Relaxed structures: amorphous SiO2/HfO2 with an oxide layer of 75% Cs and 25% Ba

Each slab has the added oxide between SiO2 below and HfO2 above. Learned potentials melted, quenched and relaxed it. DFT then relaxed only its middle, for up to 12 steps.

A slab (Ba2Cs6Hf24O101Si24), relaxed in r2SCAN:
157
Lattice="10.5 0 0 0 10.5 0 0 0 30" pbc="T T F"
O 3.448 8.718 5.021
O 0.634 7.739 5.176
O 6.03 9.548 5.151
O 8.596 8.468 5.509
O 4.009 0.845 5.617
Si 2.166 7.961 5.747
Si 4.506 9.771 5.732
O 7.993 0.663 5.782
O 9.42 3.087 5.901
Si 7.485 9.611 5.923
O 9.349 5.873 5.992
O 2.666 6.396 5.973
O 3.148 3.468 6.084
Si 9.773 7.464 6.065
O 10.472 0.589 6.167
Si 9.185 1.55 6.46
Si 3.411 1.947 6.68
Si 9.834 4.478 6.706
Si 2.521 4.906 6.681
O 0.948 4.583 6.855
O 1.863 9.152 6.861
Si 1.078 0.036 7.222
O 2.069 1.305 7.338
O 4.611 9.432 7.33
O 7.209 9.273 7.486
O 10.144 7.732 7.642
O 4.399 2.02 7.977
O 3.348 5.159 8.038
O 8.902 1.745 8.06
O 9.188 4.302 8.194
Si 5.838 8.989 8.284
O 0.243 10.16 8.562
O 5.655 7.423 8.673
Si 10.099 8.68 8.972
O 0.874 5.52 9.071
O 2.676 7.625 9.058
Si 2.414 5.975 9.162
Si 3.699 1.294 9.295
Si 8.391 2.309 9.497
O 8.637 9.003 9.513
O 3.477 10.231 9.55
O 6.98 3.158 9.703
O 6.168 9.817 9.689
Si 10.091 4.64 9.799
O 5.458 5.299 10.121
O 9.595 3.08 10.212
Si 5.59 6.904 10.197
O 0.296 7.934 10.224
Si 3.206 8.673 10.209
O 9.052 5.808 10.32
O 8.088 0.973 10.39
O 3.28 2.284 10.425
Si 7.676 9.919 10.417
O 2.939 5.58 10.617
Si 6.265 4.084 10.835
O 4.482 7.92 10.867
O 6.936 7.186 10.993
O 0.552 4.491 11.253
O 2.206 8.974 11.435
Si 8.074 6.158 11.532
O 5.238 3.241 11.745
Si 0.884 8.041 11.733
Si 1.88 5.162 11.779
O 7.317 4.749 11.906
O 7.852 9.469 11.956
Si 3.711 2.743 12.073
O 1.426 6.642 12.412
O 2.77 4.027 12.557
O 10.383 8.864 12.68
O 8.677 6.979 12.779
O 3.628 1.511 13.004
Si 8.762 8.629 13.081
Cs 0.574 1.588 13.359
Cs 7.091 1.646 13.762
Cs 3.303 9.209 14.405
O 8.399 9.109 14.508
O 0.355 3.167 15.607
Cs 10.253 5.978 16.007
O 6.366 2.191 16.272
O 1.098 0.359 16.369
Cs 5.615 5.525 16.429
O 5.072 8.382 16.419
O 2.256 8.134 16.898
Ba 7.189 9.728 16.901
Cs 3.735 1.753 17.092
Hf 0.257 2.08 17.132
O 8.928 1.557 17.501
O 8.153 4.517 17.737
Hf 0.901 9.364 17.665
O 9.511 8.802 17.911
Hf 7.138 2.756 17.957
Hf 4.022 8.402 18.052
O 0.413 3.293 18.778
O 5.377 3.32 18.786
O 4.886 9.993 18.793
O 0.417 0.443 18.956
O 7.035 0.928 18.959
O 10.234 6.48 18.963
O 4.57 6.766 19.026
O 6.997 8.211 19.268
O 2.257 9.151 19.27
Hf 9.203 4.794 19.486
Hf 9.013 1.09 19.652
Hf 9.027 7.994 19.735
O 8.359 2.95 19.902
O 2.851 4.105 20.197
O 8.016 6.173 20.333
Ba 2.02 6.582 20.39
Hf 6.182 10.161 20.389
Hf 6.037 6.771 20.49
O 8.297 9.944 20.508
O 2.597 1.493 20.588
Hf 4.588 3.185 20.552
Hf 1.247 3.089 20.659
Hf 1.442 10.377 20.699
O 0.083 8.61 20.995
O 5.299 1.361 21.14
O 0.061 4.708 21.098
O 10.476 1.396 21.168
O 5.265 4.969 21.154
O 5.22 8.458 21.194
O 1.282 3.195 22.804
O 6.532 3.184 22.805
O 1.284 6.683 22.799
O 6.533 6.687 22.802
O 1.284 10.186 22.803
O 6.534 10.181 22.804
O 4.006 3.184 22.997
O 9.255 3.189 22.995
O 4.008 6.684 22.995
O 9.257 6.686 22.991
O 4.008 10.183 22.995
O 9.259 10.189 22.997
Hf 5.123 1.433 23.288
Hf 10.372 1.44 23.287
Hf 5.123 4.935 23.287
Hf 10.375 4.938 23.285
Hf 5.126 8.433 23.288
Hf 10.375 8.435 23.282
Hf 2.538 3.185 24.386
Hf 7.788 3.186 24.388
Hf 2.539 6.683 24.383
Hf 7.791 6.684 24.385
Hf 2.539 10.182 24.385
Hf 7.79 10.184 24.386
O 1.246 1.441 24.757
O 3.685 1.432 24.81
O 6.495 1.435 24.758
O 8.936 1.437 24.813
O 1.247 4.941 24.76
O 3.688 4.934 24.811
O 6.498 4.938 24.758
O 8.939 4.936 24.811
O 1.248 8.435 24.754
O 3.688 8.433 24.811
O 6.498 8.436 24.761
O 8.939 8.434 24.807

A slab (Ba2Cs6Hf24O101Si24), relaxed in r2SCAN:
157
Lattice="10.5 0 0 0 10.5 0 0 0 30" pbc="T T F"
O 6.463 9.793 5.097
O 0.962 0.732 5.151
O 8.982 10.395 5.158
O 8.366 7.775 5.335
O 3.79 0.089 5.379
O 9.45 2.54 5.399
O 7.145 3.904 5.478
O 9.337 5.275 5.708
Si 7.912 9.303 5.676
Si 9.97 1.032 5.758
O 4.889 5.607 5.781
O 4.597 8.189 5.825
Si 5.062 9.721 5.935
Si 2.286 0.317 6.015
O 4.737 3.018 6.021
Si 8.681 3.822 6.046
Si 5.747 4.28 6.213
Si 9.066 6.73 6.39
Si 4.341 6.861 6.686
O 0.046 7.358 6.72
O 1.889 9.407 6.726
O 2.49 1.681 6.888
O 2.732 6.909 7.032
Si 3.699 2.698 7.211
Si 1.471 7.931 7.284
O 7.829 9.237 7.31
O 9.979 0.842 7.374
O 5.452 10.163 7.474
O 8.011 6.479 7.65
O 8.748 3.639 7.666
O 3.157 4.156 7.751
O 6.177 4.528 7.764
O 5.326 6.929 7.996
O 4.516 2.015 8.43
O 0.675 4.201 8.39
Si 6.609 5.971 8.37
Si 6.807 9.943 8.364
O 7.725 0.728 8.87
Si 9.392 0.854 8.879
Si 9.717 3.743 8.912
O 1.366 8.286 8.893
Si 2.15 4.1 9.057
O 2.547 0.128 9.358
O 9.681 2.273 9.623
O 6.866 8.881 9.61
O 10.273 10.248 9.647
Si 3.49 1.477 9.688
O 2.318 2.64 9.732
O 8.844 4.767 9.757
Si 1.294 9.658 9.812
O 6.638 6.336 9.969
O 2.303 5.219 10.191
Cs 4.045 7.824 10.583
Si 7.346 7.694 10.699
O 4.374 1.416 10.965
Ba 6.686 2.583 11.047
O 8.814 7.044 11.012
Si 8.978 5.378 11.261
O 1.514 9.427 11.395
O 0.006 4.91 11.629
Si 1.59 5.369 11.732
O 1.411 6.971 11.801
O 7.247 0.469 12.049
O 6.799 8.289 12.105
O 7.899 4.726 12.202
Si 1.471 8.333 12.664
O 2.402 4.632 12.839
Cs 1.853 1.745 12.881
Si 6.538 9.819 12.851
O 4.898 9.887 12.899
O 2.985 8.222 13.32
O 0.403 8.577 13.775
Si 3.919 9.345 14.098
Cs 9.197 6.394 14.294
O 6.942 9.853 14.448
O 2.992 10.367 14.85
O 4.866 8.432 15.124
Cs 4.594 5.117 15.263
Si 6.289 9.034 15.737
O 7.393 7.878 15.963
Ba 1.556 8.263 16.142
Cs 7.621 1.911 16.504
Cs 1.914 1.958 16.796
O 4.918 2.9 17.049
O 5.97 9.917 17.051
O 10.079 6.503 17.171
O 0.58 9.931 17.375
O 6.252 5.893 17.536
Hf 7.974 6.942 17.624
O 8.816 0.746 18.82
O 8.528 5.228 18.787
O 6.758 8.024 18.845
O 3.798 0.847 18.894
Hf 4.821 2.826 18.9
O 3.755 4.811 18.87
O 4.19 8.101 19.005
Hf 10.395 6.07 19.148
O 9.317 8.053 19.065
Hf 5.378 9.904 19.058
Hf 10.437 10.145 19.158
Hf 5.342 6.226 19.264
O 6.244 1.411 19.361
O 0.977 1.35 19.55
O 0.842 4.361 19.578
O 6.096 4.178 19.791
O 1.664 6.754 19.841
Hf 2.547 4.759 20.44
O 1.522 9.531 20.382
Hf 2.58 0.906 20.511
Hf 7.881 1.024 20.495
Hf 7.839 4.673 20.584
Hf 2.906 8.127 20.586
Hf 7.93 8.142 20.578
O 6.672 9.774 20.617
O 3.442 2.857 20.776
O 6.697 6.447 20.781
O 8.69 2.859 20.991
O 9.301 6.288 21.031
O 4.018 9.862 21.034
O 3.916 6.31 21.067
O 9.191 9.877 21.057
O 2.703 1.098 22.697
O 7.956 1.103 22.683
O 2.704 4.587 22.704
O 7.957 4.599 22.683
O 2.706 8.085 22.697
O 7.959 8.097 22.68
O 5.227 1.099 22.881
O 10.481 1.099 22.892
O 5.229 4.597 22.886
O 10.482 4.598 22.896
O 5.23 8.095 22.877
O 10.485 8.1 22.887
Hf 4.109 2.847 23.183
Hf 9.366 2.849 23.175
Hf 4.112 6.345 23.182
Hf 9.367 6.349 23.171
Hf 4.114 9.846 23.174
Hf 9.368 9.849 23.172
Hf 1.449 1.095 24.284
Hf 6.697 1.1 24.266
Hf 1.447 4.594 24.288
Hf 6.701 4.6 24.268
Hf 1.449 8.095 24.282
Hf 6.7 8.099 24.263
O 7.988 2.853 24.64
O 7.989 6.353 24.635
O 2.74 9.841 24.645
O 7.988 9.85 24.633
O 0.297 2.847 24.712
O 2.74 2.84 24.661
O 5.549 2.849 24.702
O 0.296 6.35 24.708
O 2.739 6.344 24.656
O 5.549 6.353 24.702
O 0.298 9.847 24.709
O 5.549 9.849 24.695

A slab (Ba2Cs6Hf24O101Si24), relaxed in r2SCAN:
157
Lattice="10.5 0 0 0 10.5 0 0 0 31" pbc="T T F"
O 3.967 4.629 5.488
O 3.258 1.998 5.723
O 1.226 3.705 5.779
O 4.621 7.228 5.821
Si 2.859 3.557 6.082
O 6.643 5.344 6.151
Si 5.016 5.669 6.235
O 9.304 4.615 6.531
O 6.356 9.007 6.485
O 3.869 9.921 6.54
O 9.648 1.973 6.551
O 8.404 7.239 6.589
O 8.76 9.915 6.712
Si 10.417 3.417 6.761
Si 4.815 8.59 6.755
Si 8.084 5.656 6.915
Si 3.644 0.997 6.97
Si 7.81 8.662 7.117
Si 8.967 0.831 7.5
O 5.014 1.647 7.558
O 2.965 3.715 7.694
O 4.716 5.544 7.812
O 2.458 1.23 8.112
O 7.546 1.38 8.058
O 0.539 3.223 8.28
O 4.599 8.04 8.284
O 8.011 5.58 8.544
O 2.336 6.853 8.468
Si 2.073 2.758 8.646
Si 6.07 1.26 8.705
Si 3.93 6.607 8.71
O 9.85 0.458 8.794
O 7.625 8.585 8.75
O 5.637 10.237 9.074
O 10.43 6.488 9.268
O 0.984 8.976 9.36
Si 1.236 7.393 9.536
Si 9.097 5.719 9.737
O 5.825 2.281 9.904
Si 6.647 9.216 9.905
Si 0.135 10.221 10.001
O 2.47 3.14 10.153
O 4.083 6.061 10.216
O 9.591 4.283 10.307
O 1.031 0.921 10.697
O 7.358 10.329 10.832
O 5.941 8.143 10.888
O 8.337 6.436 10.973
O 1.874 7.219 11.036
O 8.549 2.097 11.187
O 6.696 4.368 11.169
Si 5.923 2.97 11.346
O 9.844 9.582 11.252
Si 3.16 6.342 11.521
Si 2.931 3.438 11.671
Si 9.301 3.452 11.656
Cs 3.742 10.205 11.808
O 4.496 3.387 11.888
Si 7.708 0.92 11.951
Si 7.522 5.491 12.014
O 2.526 4.951 12.1
Si 0.966 1.533 12.232
O 6.409 1.809 12.402
O 0.119 2.903 12.375
O 4.096 7.149 12.541
Si 5.675 7.751 12.523
O 2.419 2.186 12.575
O 8.603 4.482 12.734
O 6.59 6.429 12.899
Si 9.821 9.738 12.93
O 0.601 0.31 13.19
O 8.518 0.271 13.159
O 5.78 8.988 13.448
O 9.823 8.434 13.739
Cs 0.514 5.945 14.431
Cs 6.996 0.013 15.863
O 10.319 4.225 16.687
Cs 4.251 7.022 17.004
O 1.349 6.733 17.083
Cs 8.284 6.83 17.13
O 9.182 1.222 17.262
O 7.425 3.912 17.305
O 2.973 4.218 17.605
Cs 2.122 1.104 17.689
Hf 9.063 3.067 17.831
Hf 1.207 4.86 17.959
O 10.083 9.21 18.008
Ba 5.306 3.636 18.541
Hf 0.961 7.997 18.627
O 2.774 8.736 18.847
O 7.295 9.635 18.826
Hf 9.037 0.099 19.028
O 0.264 3.331 19.101
O 0.482 6.16 19.422
O 8.166 2.043 19.568
O 4.124 1.74 19.718
O 4.303 6.598 19.788
O 7.737 7.033 19.871
O 0.384 0.795 20.07
Hf 3.594 8.186 20.626
Hf 7.106 8.753 20.646
O 0.685 8.343 20.666
O 6.618 4.261 20.886
O 5.142 9.531 20.852
O 8.823 9.765 20.977
Hf 0.503 2.881 21.069
O 1.521 4.541 21.214
Hf 4.099 0.833 21.388
Hf 7.73 2.646 21.407
O 9.198 4.222 21.378
Ba 4.012 4.616 21.508
Hf 7.736 5.849 21.473
Hf 0.67 6.332 21.463
O 2.556 9.918 21.505
Hf 0.552 10.121 21.626
O 5.904 1.843 21.994
O 2.314 2.01 21.962
O 2.51 7.036 21.999
O 6.263 7.21 21.994
O 9.538 1.794 22.071
O 9.374 6.964 22.087
O 0.683 0.528 23.661
O 4.188 0.528 23.666
O 7.684 0.53 23.664
O 0.686 5.777 23.661
O 4.187 5.778 23.664
O 7.681 5.779 23.666
O 0.687 3.053 23.856
O 4.189 3.055 23.857
O 7.682 3.056 23.858
O 0.685 8.305 23.856
O 4.188 8.305 23.857
O 7.683 8.307 23.856
Hf 2.438 1.939 24.144
Hf 5.935 1.938 24.148
Hf 9.434 1.939 24.146
Hf 2.436 7.19 24.143
Hf 5.936 7.188 24.147
Hf 9.435 7.19 24.145
Hf 0.687 4.525 25.245
Hf 4.187 4.525 25.248
Hf 7.684 4.524 25.25
Hf 0.686 9.777 25.245
Hf 4.188 9.774 25.248
Hf 7.686 9.776 25.248
O 2.432 0.571 25.618
O 5.939 0.569 25.624
O 9.438 0.569 25.62
O 2.433 5.819 25.614
O 5.936 5.818 25.622
O 9.437 5.816 25.615
O 2.439 3.377 25.671
O 5.934 3.374 25.679
O 9.435 3.375 25.672
O 2.438 8.629 25.669
O 5.936 8.626 25.675
O 9.435 8.627 25.671

A slab (Ba2Cs6Hf24O101Si24), relaxed in r2SCAN:
157
Lattice="10.5 0 0 0 10.5 0 0 0 31" pbc="T T F"
O 2.502 4.258 5.399
O 5.231 5.897 5.622
O 10.445 3.09 5.818
Si 3.899 4.96 6.049
O 7.493 2.953 6.243
O 7.966 6.501 6.278
Si 1.437 3.488 6.412
O 4.702 3.563 6.377
Si 9.06 3.06 6.758
Si 6.396 6.218 6.765
O 0.376 6.528 6.791
O 3.147 6.063 7.021
O 2.119 2.193 7.077
Si 6.14 3.351 7.126
Si 9.309 6.097 7.161
O 9.16 4.525 7.402
O 5.918 7.503 7.621
O 6.425 4.864 7.703
Si 1.668 5.991 7.712
O 9.197 1.808 7.791
O 1.319 4.409 7.772
O 5.834 2.175 8.195
O 3.481 0.656 8.441
O 5.696 10.062 8.36
Si 2.323 1.757 8.629
O 9.209 6.753 8.609
Si 6.169 8.598 8.781
Si 5.029 0.92 8.86
O 7.749 8.847 8.972
O 0.892 1.212 9.15
O 1.892 6.64 9.191
Si 9.854 1.72 9.274
O 2.961 2.795 9.731
Si 8.741 7.795 9.736
O 9.92 3.193 9.958
O 5.127 8.274 10.043
O 9.31 0.612 10.334
O 5.041 1.324 10.444
O 9.953 8.573 10.427
Si 2.234 6.099 10.643
O 3.637 5.329 10.771
O 7.863 7.038 10.893
Si 3.85 2.317 11.033
O 0.939 5.277 11.15
Si 10.364 4.009 11.331
Si 10.026 9.954 11.344
O 2.583 7.513 11.368
Si 4.152 8.064 11.371
O 8.927 4.751 11.618
O 1.14 10.075 11.623
O 6.29 4.953 11.659
Si 7.686 5.734 11.835
O 2.917 1.426 11.991
O 4.442 3.431 12.005
Cs 7.46 2.023 12.137
Si 4.68 5.198 12.067
O 3.833 9.505 12.088
O 4.965 6.973 12.238
O 0.362 3.106 12.506
Si 2.484 10.431 12.483
O 9.181 9.869 12.678
O 7.772 6.157 13.413
O 3.983 5.201 13.606
Cs 0.571 7.177 13.675
Cs 6.664 8.966 13.739
O 2.25 0.023 14.051
Ba 2.237 3.057 14.216
O 6.979 3.74 14.62
Si 7.304 5.37 14.773
O 9.335 2.708 15.154
Si 4.279 5.681 15.173
O 5.917 6.079 15.217
Cs 10.218 10.464 15.444
Si 7.778 2.666 15.582
O 0.897 5.089 15.627
O 7.139 1.192 15.847
O 8.489 5.543 15.826
O 3.493 6.943 15.77
O 3.972 4.388 16.085
Cs 3.706 9.735 16.368
Hf 9.954 4.221 16.463
O 7.85 3.165 17.149
O 1.08 2.851 17.219
Ba 2.31 5.48 17.729
Hf 7.324 1.279 17.977
Cs 6.021 5.314 18.124
O 9.881 4.95 18.331
O 8.702 10.461 18.329
O 5.733 0.209 18.396
O 1.581 0.55 18.604
Si 1.451 2.196 18.634
O 2.82 2.777 19.377
O 7.428 2.632 19.594
O 0.172 2.616 19.652
O 0.134 8.342 19.736
O 7.005 8.306 19.79
O 3.567 8.938 19.94
Hf 9.089 4.218 19.954
Hf 8.818 9.42 20.049
Hf 1.622 9.789 20.183
Hf 5.508 9.783 20.153
O 7.665 5.491 20.465
O 2.098 6.395 20.596
O 7.376 0.137 20.903
O 10.242 0.089 20.921
O 5.09 6.231 20.935
O 4.989 0.996 21.011
O 10.201 5.242 21.172
O 2.129 0.842 21.335
Hf 3.502 2.398 21.286
Hf 6.868 2.025 21.413
Hf 0.296 7.047 21.375
Hf 6.896 7.015 21.38
Hf 3.586 7.373 21.397
Hf 0.279 1.91 21.544
O 8.858 2.862 21.812
O 8.844 8.092 21.77
O 5.301 3.293 21.906
O 5.371 8.595 21.935
O 1.796 3.266 21.985
O 1.775 8.553 21.956
O 0.077 1.998 23.562
O 3.575 1.998 23.563
O 7.077 2.001 23.562
O 0.079 7.249 23.564
O 3.576 7.249 23.566
O 7.08 7.25 23.565
O 0.083 4.526 23.759
O 3.582 4.525 23.759
O 7.082 4.527 23.756
O 0.081 9.774 23.758
O 3.581 9.774 23.759
O 7.081 9.776 23.756
Hf 1.831 3.41 24.049
Hf 5.332 3.412 24.046
Hf 8.832 3.412 24.046
Hf 5.331 8.662 24.048
Hf 8.831 8.662 24.049
Hf 1.83 8.661 24.05
Hf 0.081 0.747 25.146
Hf 3.582 0.748 25.147
Hf 7.082 0.748 25.145
Hf 0.083 5.997 25.149
Hf 3.583 5.995 25.149
Hf 7.083 5.997 25.148
O 1.828 2.04 25.521
O 5.329 2.042 25.518
O 8.829 2.042 25.518
O 1.828 7.29 25.524
O 5.329 7.291 25.52
O 8.831 7.291 25.522
O 1.834 4.849 25.574
O 5.334 4.85 25.572
O 8.833 4.85 25.572
O 1.832 10.099 25.573
O 5.333 10.1 25.572
O 8.831 10.1 25.572

A slab (Ba2Cs6Hf24O101Si24), relaxed in r2SCAN:
157
Lattice="10.5 0 0 0 10.5 0 0 0 30" pbc="T T F"
O 4.016 4.548 5.166
O 9.2 5.596 5.238
O 5.059 8.904 5.246
O 1.372 5.433 5.285
O 3.246 7.139 5.345
O 6.581 5.103 5.372
O 7.426 7.683 5.411
O 5.934 2.507 5.529
O 7.062 10.428 5.484
O 8.515 2.015 5.633
O 2.529 9.743 5.624
O 0.161 3.307 5.806
Si 5.436 4.038 5.837
Si 2.9 5.617 5.753
Si 7.759 6.128 5.82
O 0.315 0.647 5.935
Si 3.629 8.592 5.917
Si 6.535 8.962 5.912
Si 0.003 4.905 5.959
Si 7.073 1.446 6.063
Si 9.963 1.967 6.335
Si 1.467 10.311 6.708
O 2.956 5.472 7.378
O 7.894 6.068 7.431
O 0.84 8.974 7.427
O 5.168 4.098 7.452
O 10.377 5.223 7.558
O 3.792 8.636 7.553
O 6.391 8.9 7.551
O 7.075 1.338 7.682
O 2.117 0.875 7.782
O 5.305 6.587 7.912
O 9.82 1.981 7.955
Si 4.356 5.309 8.177
O 4.625 1.343 8.261
Si 5.158 8.145 8.294
Si 9.157 5.873 8.411
Si 10.45 8.836 8.818
Si 6.093 1.604 8.913
O 9.629 7.394 8.856
Si 3.215 1.064 8.991
O 9.443 10.128 9.065
Si 9.612 1.276 9.37
O 6.307 3.04 9.595
O 8.711 4.859 9.62
O 4.091 5.271 9.749
O 3.042 2.397 9.937
O 4.977 8.333 9.867
O 0.959 8.777 10.049
O 6.248 0.493 10.101
O 8.504 2.166 10.083
O 3.361 10.344 10.063
O 0.47 1.36 10.288
Si 7.59 3.767 10.393
Cs 1.213 5.312 10.838
O 6.509 5.016 10.866
Si 4.044 9.129 10.952
Cs 7.672 8.022 11.132
Si 4.933 5.307 11.216
Si 3.445 2.603 11.508
Si 5.877 0.635 11.673
O 2.827 8.412 11.706
Si 1.194 8.701 11.686
Si 0.734 1.24 11.883
O 3.937 4.086 11.893
O 4.71 1.705 11.99
O 7.99 3.495 12.004
O 5.159 9.71 12.031
O 4.891 6.572 12.121
O 2.029 2.203 12.281
O 1.036 10.223 12.306
O 0.268 7.633 12.357
O 7.246 0.907 12.502
O 9.891 1.712 12.669
Si 8.317 2.155 12.854
Cs 7.82 5.932 14.001
O 8.116 2.469 14.39
Cs 1.67 3.344 15.551
Cs 9.05 9.685 15.849
Cs 5.084 4.208 16.036
O 9.043 4.663 16.187
Ba 4.965 9.947 16.214
O 6.452 6.929 16.335
Hf 8.517 2.845 16.365
O 3.19 1.033 16.738
O 10.121 1.839 16.657
O 6.912 1.541 16.851
Ba 10.115 6.41 17.772
O 2.011 5.267 18.23
Hf 6.54 6.973 18.23
O 8.124 8.282 18.27
O 1.763 7.949 18.44
O 4.775 8.13 18.397
O 5.123 0.242 18.502
O 1.562 2.707 18.519
O 8.474 2.939 18.465
Hf 3.225 1.392 18.644
O 4.893 2.729 18.572
Hf 10.29 1.642 18.698
O 5.03 5.524 18.704
O 1.017 0.135 18.831
Hf 6.727 1.5 18.893
O 8.672 0.399 18.982
Hf 3.271 6.66 18.968
O 7.732 5.552 19.071
Hf 1.55 4.157 19.964
O 10.315 5.191 19.967
Hf 1.53 9.138 20.002
Hf 8.281 9.214 20.034
Hf 4.815 4.035 20.083
Hf 8.597 4.166 20.095
Hf 4.965 9.393 20.067
O 3.196 10.445 20.105
O 6.66 0.06 20.391
O 10.212 2.674 20.499
O 3.217 2.768 20.509
O 6.695 3.012 20.466
O 3.18 5.312 20.493
O 6.613 7.98 20.479
O 10.147 8.395 20.47
O 3.256 7.97 20.58
O 1.444 3.965 22.184
O 4.946 3.966 22.183
O 8.444 3.965 22.182
O 1.443 9.217 22.195
O 4.946 9.216 22.193
O 8.442 9.216 22.198
O 1.444 1.436 22.383
O 4.941 1.437 22.384
O 8.442 1.438 22.384
O 1.444 6.691 22.388
O 4.942 6.69 22.387
O 8.444 6.69 22.388
Hf 3.193 2.55 22.667
Hf 6.692 2.552 22.665
Hf 10.194 2.551 22.665
Hf 3.194 7.803 22.678
Hf 6.693 7.804 22.679
Hf 10.194 7.804 22.68
Hf 1.443 5.212 23.77
Hf 4.942 5.213 23.77
Hf 8.443 5.211 23.77
Hf 1.443 10.467 23.778
Hf 4.943 10.465 23.777
Hf 8.442 10.469 23.779
O 3.194 3.916 24.14
O 6.696 3.917 24.14
O 10.193 3.917 24.14
O 3.191 1.111 24.198
O 6.691 1.113 24.196
O 10.193 1.113 24.195
O 3.192 6.357 24.2
O 6.691 6.357 24.198
O 10.193 6.357 24.199
O 3.197 9.169 24.152
O 6.691 9.17 24.154
O 10.194 9.171 24.155

A slab (Ba2Cs6Hf24O101Si24), relaxed in r2SCAN:
157
Lattice="10.5 0 0 0 10.5 0 0 0 30" pbc="T T F"
O 6.726 3.791 5.004
O 4.233 2.712 5.074
O 1.91 1.123 5.463
O 9.252 4.657 5.5
Si 5.255 3.833 5.689
O 4.84 5.424 5.668
O 0.233 6.815 5.817
O 0.331 9.541 5.839
Si 3.357 1.663 5.99
Si 7.985 3.82 6.032
O 4.16 0.255 6.218
O 8.543 8.26 6.292
O 8.288 2.269 6.35
Si 10.364 5.351 6.455
Si 10.164 8.204 6.452
Si 1.011 0.326 6.565
O 1.026 4.237 6.598
O 6.202 9.382 6.691
O 4.175 7.852 6.824
Si 4.406 6.244 7.033
Si 4.647 9.438 7.071
O 10.489 1.35 7.27
O 2.946 2.609 7.271
O 5.408 3.419 7.285
Si 7.622 9.087 7.345
O 7.623 4.59 7.422
O 3.037 5.492 7.424
Si 8.918 1.454 7.588
Si 2.288 4.052 7.599
O 8.337 10.475 7.682
O 1.908 10.267 7.789
O 9.9 5.67 7.987
O 10.433 8.205 8.066
O 5.475 5.844 8.242
Si 6.268 4.406 8.275
O 4.267 9.809 8.612
O 7.386 8.302 8.73
Si 2.934 0.134 8.955
O 8.599 2.178 8.986
Si 10.288 6.881 8.993
O 1.971 4.077 9.18
O 1.256 6.601 9.67
O 6.075 4.117 9.849
Si 2.262 5.377 10.148
O 9.142 7.072 10.135
O 3.84 5.757 10.168
Si 7.595 7.67 10.193
O 2.511 0.664 10.332
O 6.495 6.559 10.543
Si 8.693 1.643 10.583
Si 5.37 5.394 10.71
O 9.206 0.108 10.984
O 7.175 1.268 11.119
O 7.345 8.843 11.23
O 9.625 2.631 11.464
O 1.783 5.021 11.624
Si 7.744 10.313 11.83
Si 2.595 1.071 12.028
O 3.008 2.658 12.031
O 5.232 4.987 12.238
O 1.035 0.986 12.476
Cs 1.272 8.228 12.625
O 3.544 0.032 12.69
Si 2.237 3.923 12.746
Si 10.39 2.14 12.906
O 3.866 7.155 13.152
O 7.362 10.237 13.34
O 0.854 3.405 13.375
Si 4.479 5.746 13.587
Cs 6.201 2.575 13.835
O 3.188 4.647 13.806
O 9.436 1.676 14.035
Ba 5.212 9.098 14.246
O 5.449 5.71 14.83
Ba 1.044 0.169 15.916
O 3.696 10.433 15.983
Cs 8.227 7.323 16.518
Cs 3.122 3.286 16.585
Cs 2.973 7.215 16.632
Cs 8.378 2.11 16.775
O 0.403 8.697 17.148
O 5.726 9.156 17.083
Si 4.779 -0.001 17.183
O 5.491 1.473 17.244
O 0.646 1.989 17.288
O 4.244 10.331 18.737
O 9.638 0.133 18.929
O 4.498 3.693 19.028
O 9.727 3.686 19.044
O 9.691 6.92 19.003
O 4.476 6.993 19.013
O 1.658 0.047 19.07
O 6.977 3.619 19.066
O 1.755 3.705 19.135
O 1.713 6.992 19.11
O 6.963 7.029 19.066
Hf 0.377 8.82 19.138
O 6.824 0.1 19.231
Hf 0.448 1.839 19.264
Hf 5.742 1.94 19.332
Hf 5.72 8.746 19.349
Hf 0.397 5.323 19.577
Hf 5.653 5.339 19.551
Hf 3.002 0.016 20.558
Hf 8.355 0.087 20.565
O 4.216 1.737 20.617
Hf 3.093 3.562 20.604
Hf 8.368 3.57 20.611
Hf 3.071 7.101 20.608
Hf 8.361 7.083 20.597
O 9.452 8.823 20.689
O 9.46 1.838 20.777
O 4.255 8.846 20.764
O 4.23 5.337 20.944
O 1.733 1.832 21.011
O 6.945 1.914 21.042
O 9.486 5.331 21
O 1.714 8.804 21.007
O 6.951 8.754 21.028
O 1.724 5.338 21.114
O 6.958 5.328 21.073
O 2.862 0.073 22.724
O 8.112 0.078 22.722
O 2.866 3.582 22.726
O 8.116 3.585 22.725
O 2.864 7.073 22.727
O 8.115 7.075 22.727
O 0.335 0.077 22.914
O 5.584 0.071 22.92
O 0.337 3.576 22.92
O 5.589 3.575 22.926
O 0.336 7.075 22.923
O 5.586 7.073 22.927
Hf 1.45 1.826 23.206
Hf 6.698 1.823 23.207
Hf 1.453 5.326 23.21
Hf 6.703 5.325 23.214
Hf 1.449 8.825 23.206
Hf 6.698 8.823 23.21
Hf 4.111 0.069 24.311
Hf 9.363 0.075 24.306
Hf 4.114 3.572 24.313
Hf 9.364 3.575 24.31
Hf 4.112 7.07 24.315
Hf 9.364 7.075 24.312
O 0.008 1.823 24.731
O 2.816 1.827 24.68
O 5.256 1.817 24.733
O 8.067 1.829 24.679
O 0.012 5.324 24.733
O 2.819 5.325 24.688
O 5.262 5.321 24.739
O 8.07 5.328 24.689
O 0.008 8.829 24.732
O 2.815 8.822 24.683
O 5.257 8.822 24.738
O 8.068 8.83 24.681
